Relaxed surfaces of Rh4GeAs3 (Pm)

Miller indices refer to the conventional cell with roughly a = 5.6 Å, b = 3.6 Å, c = 6.2 Å, beta = 90.0°. A slab's termination, or an adsorbate's site, needn't be the most stable one. Unless it was free, the lattice is the bulk crystal's, which may come from another functional.

A (011) slab (9 As, 3 Ge and 12 Rh atoms), relaxed in RPBE with the first 8 atoms held:
24
Lattice="5.6654 0 0 -0.0056 7.1943 0 0 0 22.7803" pbc="T T F"
As 4.592 0.254 10.338
As 3.909 3.829 10.325
Rh 2.832 1.731 11.214
Rh 5.643 5.327 11.213
Rh 5.648 2.316 11.561
Rh 2.818 5.9 11.553
Ge 1.095 0.228 12.455
As 1.711 3.818 12.45
As 3.885 5.609 7.227
As 4.594 2.004 7.277
Rh 2.812 3.5 8.246
Rh 5.642 7.068 8.228
Rh 2.913 0.508 8.445
Rh 5.55 4.12 8.428
Ge 1.051 2.003 9.2
As 1.738 5.607 9.179
As 3.889 2.033 13.604
As 4.608 5.656 13.587
Rh 2.76 7.134 14.348
Rh 0.085 3.511 14.364
Rh 2.853 4.146 14.507
Rh 5.654 0.585 14.557
Ge 1.063 5.638 15.434
As 1.749 2.039 15.564

A (011) slab (9 As, 3 Ge and 12 Rh atoms), relaxed in RPBE with the first 12 atoms held:
24
Lattice="5.6654 0 0 -0.0056 7.1943 0 0 0 22.7803" pbc="T T F"
As 4.594 2.004 6.027
As 3.885 5.609 5.977
Rh 2.812 3.5 6.996
Rh 5.642 7.068 6.978
Rh 2.913 0.508 7.195
Rh 5.55 4.12 7.178
Ge 1.051 2.003 7.95
As 1.738 5.607 7.929
As 4.592 0.254 9.088
As 3.909 3.829 9.075
Rh 2.832 1.731 9.964
Rh 5.643 5.327 9.963
Rh 5.636 2.256 10.208
Rh 2.815 5.841 10.189
Ge 1.152 0.21 11.119
As 1.656 3.796 11.095
As 3.878 2.012 12.327
As 4.628 5.636 12.309
Rh 0.075 3.487 13.043
Rh 2.773 7.103 13.029
Rh 0.007 0.564 13.223
Rh 2.833 4.134 13.153
Ge 1.077 5.619 14.137
As 1.744 2.027 14.242

A (011) slab (9 As, 3 Ge and 12 Rh atoms), relaxed in RPBE with the first 12 atoms held:
24
Lattice="5.6654 0 0 -0.0056 7.1943 0 0 0 22.7803" pbc="T T F"
As 1.749 2.039 5.966
Ge 1.063 5.638 6.096
Rh 5.654 0.585 6.973
Rh 2.853 4.146 7.023
Rh 0.085 3.511 7.167
Rh 2.76 7.134 7.182
As 3.889 2.033 7.926
As 4.608 5.656 7.944
Ge 1.095 0.228 9.075
As 1.711 3.818 9.08
Rh 5.648 2.316 9.97
Rh 2.818 5.9 9.978
Rh 2.835 1.812 10.195
Rh 5.645 5.394 10.207
As 4.538 0.261 11.09
As 3.986 3.84 11.127
Ge 1.044 2.017 12.304
As 1.76 5.62 12.32
Rh 2.913 0.531 13.003
Rh 5.57 4.143 13.037
Rh 2.837 3.508 13.195
Rh 5.634 7.08 13.203
As 4.595 2.01 14.191
As 3.896 5.626 14.235

A (011) slab with CO2H added as an adsorbate (18 As, 1 C, 6 Ge, 1 H, 2 O and 24 Rh atoms), relaxed in RPBE with the first 24 atoms held:
52
Lattice="5.6599 7.1943 0 -5.671 7.1943 0 0 0 22.7803" pbc="T T F"
As -1.072 2.004 6.027
As -1.781 5.609 5.977
As 3.885 5.609 5.977
As -1.077 9.198 6.027
Rh -0.024 7.068 6.978
Rh -2.859 10.695 6.996
Rh 2.806 10.695 6.996
Rh -0.029 14.263 6.978
Rh -0.115 4.12 7.178
Rh -2.758 7.702 7.195
Rh 2.908 7.702 7.195
Rh -0.121 11.314 7.178
Ge 1.051 2.003 7.95
As -3.927 5.607 7.929
As 1.738 5.607 7.929
Ge 1.046 9.197 7.95
As -1.756 3.829 9.075
As -1.079 7.448 9.088
As 4.587 7.448 9.088
As -1.762 11.023 9.075
Rh -0.023 5.327 9.963
Rh -2.839 8.925 9.964
Rh 2.826 8.925 9.964
Rh -0.028 12.521 9.963
Rh -0.03 2.262 10.205
Rh -2.844 5.84 10.177
Rh 2.812 5.841 10.193
Rh -0.037 9.437 10.205
As 1.654 3.801 11.097
Ge -4.514 7.408 11.113
Ge 1.139 7.398 11.115
As 1.647 10.989 11.093
As -1.061 5.641 12.317
As -1.805 9.201 12.312
As 3.849 9.201 12.32
As -1.059 12.816 12.322
Rh 0.051 3.495 13.029
Rh 2.765 7.088 13.027
Rh 0.063 10.672 13.015
Rh -2.911 7.117 13.053
Rh -0.012 0.56 13.199
Rh -2.844 4.12 13.172
Rh 2.813 4.117 13.171
Rh -0.009 7.759 13.219
Ge 1.061 5.625 14.136
As -3.95 9.208 14.232
As 1.72 9.23 14.245
Ge 1.066 12.803 14.16
C 0.618 12.745 16.205
H -4.229 7.287 16.372
O 0.054 11.798 16.697
O -4.645 6.618 16.954

A (011) slab with CO2H added as an adsorbate (18 As, 1 C, 6 Ge, 1 H, 2 O and 24 Rh atoms), relaxed in RPBE with the first 24 atoms held:
52
Lattice="5.6599 7.1943 0 -5.671 7.1943 0 0 0 22.7803" pbc="T T F"
As -3.922 9.233 5.966
As 1.743 9.233 5.966
Ge 1.063 5.638 6.096
Ge 1.057 12.833 6.096
Rh -0.011 0.585 6.973
Rh -2.813 4.146 7.023
Rh 2.853 4.146 7.023
Rh -0.017 7.78 6.973
Rh 0.085 3.511 7.167
Rh -2.905 7.134 7.182
Rh 2.76 7.134 7.182
Rh 0.079 10.705 7.167
As -1.058 5.656 7.944
As -1.782 9.227 7.926
As 3.884 9.227 7.926
As -1.063 12.85 7.944
As 1.711 3.818 9.08
Ge -4.576 7.423 9.075
Ge 1.09 7.423 9.075
As 1.706 11.012 9.08
Rh -0.017 2.316 9.97
Rh -2.848 5.9 9.978
Rh 2.818 5.9 9.978
Rh -0.023 9.511 9.97
Rh -0.025 5.397 10.196
Rh 2.836 8.992 10.209
Rh -0.019 12.575 10.195
Rh -2.841 8.985 10.271
As -1.689 3.838 11.101
As -1.098 7.46 11.091
As 4.547 7.45 11.134
As -1.689 11.043 11.125
Ge 1.042 2.046 12.29
As -3.912 5.672 12.301
As 1.748 5.655 12.306
Ge 1.026 9.234 12.289
Rh -0.096 4.166 12.991
Rh 2.868 7.761 13.033
Rh -0.104 11.375 13.017
Rh -0.086 7.105 13.231
Rh -2.837 10.737 13.194
Rh 2.809 10.744 13.168
Rh 5.612 7.132 13.274
Rh -2.874 7.777 13.308
As -1.149 2.102 14.215
As 3.832 5.646 14.229
As -0.983 9.3 14.217
As -1.704 5.53 14.292
C -3.635 7.602 15.196
O -4.77 7.121 15.363
H -2.114 8.351 16.074
O -2.983 7.959 16.322

A (011) slab (18 As, 6 Ge and 24 Rh atoms), relaxed in RPBE with the first 24 atoms held:
48
Lattice="5.6599 7.1943 0 -5.671 7.1943 0 0 0 22.7803" pbc="T T F"
As -1.072 2.004 6.027
As -1.781 5.609 5.977
As 3.885 5.609 5.977
As -1.077 9.198 6.027
Rh -0.024 7.068 6.978
Rh -2.859 10.695 6.996
Rh 2.806 10.695 6.996
Rh -0.029 14.263 6.978
Rh -0.115 4.12 7.178
Rh -2.758 7.702 7.195
Rh 2.908 7.702 7.195
Rh -0.121 11.314 7.178
Ge 1.051 2.003 7.95
As -3.927 5.607 7.929
As 1.738 5.607 7.929
Ge 1.046 9.197 7.95
As -1.756 3.829 9.075
As -1.079 7.448 9.088
As 4.587 7.448 9.088
As -1.762 11.023 9.075
Rh -0.023 5.327 9.963
Rh -2.839 8.925 9.964
Rh 2.826 8.925 9.964
Rh -0.028 12.521 9.963
Rh -0.03 2.255 10.212
Rh -2.851 5.842 10.189
Rh 2.815 5.842 10.189
Rh -0.036 9.45 10.21
As 1.657 3.796 11.094
Ge -4.518 7.403 11.117
Ge 1.146 7.404 11.117
As 1.651 10.991 11.094
As -1.038 5.636 12.309
As -1.794 9.207 12.325
As 3.872 9.208 12.325
As -1.044 12.831 12.31
Rh 0.075 3.487 13.041
Rh -2.893 7.103 13.028
Rh 2.772 7.104 13.027
Rh 0.069 10.681 13.041
Rh 0.007 0.567 13.22
Rh -2.834 4.134 13.153
Rh 2.832 4.134 13.153
Rh 0.001 7.761 13.221
Ge 1.075 5.619 14.136
Ge 1.068 12.813 14.138
As -3.927 9.222 14.242
As 1.738 9.222 14.242

A (011) slab with CO2H added as an adsorbate (18 As, 1 C, 6 Ge, 1 H, 2 O and 24 Rh atoms), relaxed in RPBE with the first 24 atoms held:
52
Lattice="5.6599 7.1943 0 -5.671 7.1943 0 0 0 22.7803" pbc="T T F"
As -1.072 2.004 6.027
As -1.781 5.609 5.977
As 3.885 5.609 5.977
As -1.077 9.198 6.027
Rh -0.024 7.068 6.978
Rh -2.859 10.695 6.996
Rh 2.806 10.695 6.996
Rh -0.029 14.263 6.978
Rh -0.115 4.12 7.178
Rh -2.758 7.702 7.195
Rh 2.908 7.702 7.195
Rh -0.121 11.314 7.178
Ge 1.051 2.003 7.95
As -3.927 5.607 7.929
As 1.738 5.607 7.929
Ge 1.046 9.197 7.95
As -1.756 3.829 9.075
As -1.079 7.448 9.088
As 4.587 7.448 9.088
As -1.762 11.023 9.075
Rh -0.023 5.327 9.963
Rh -2.839 8.925 9.964
Rh 2.826 8.925 9.964
Rh -0.028 12.521 9.963
Rh -0.036 2.271 10.197
Rh 2.812 5.842 10.182
Rh -2.853 5.853 10.185
Rh -0.032 9.443 10.208
As 1.655 3.799 11.086
Ge 1.139 7.4 11.11
As 1.669 10.985 11.089
Ge -4.529 7.426 11.162
As -1.047 5.637 12.312
As -1.791 9.202 12.305
As 3.883 9.187 12.327
As -1.063 12.814 12.282
Rh 0.079 3.484 13.03
Rh 2.765 7.085 12.997
Rh 0.084 10.668 13.02
Rh 2.83 4.131 13.147
Rh -2.883 7.121 13.069
Rh -2.809 4.098 13.174
Rh -0.001 7.758 13.223
Rh 0.012 0.524 13.301
Ge 1.069 5.626 14.129
Ge 1.088 12.772 14.079
As -3.873 9.232 14.229
As 1.732 9.201 14.252
O 5.052 7.585 15.685
O 0.544 12.824 15.968
C -0.197 13.827 16.362
H -0.455 13.767 17.438
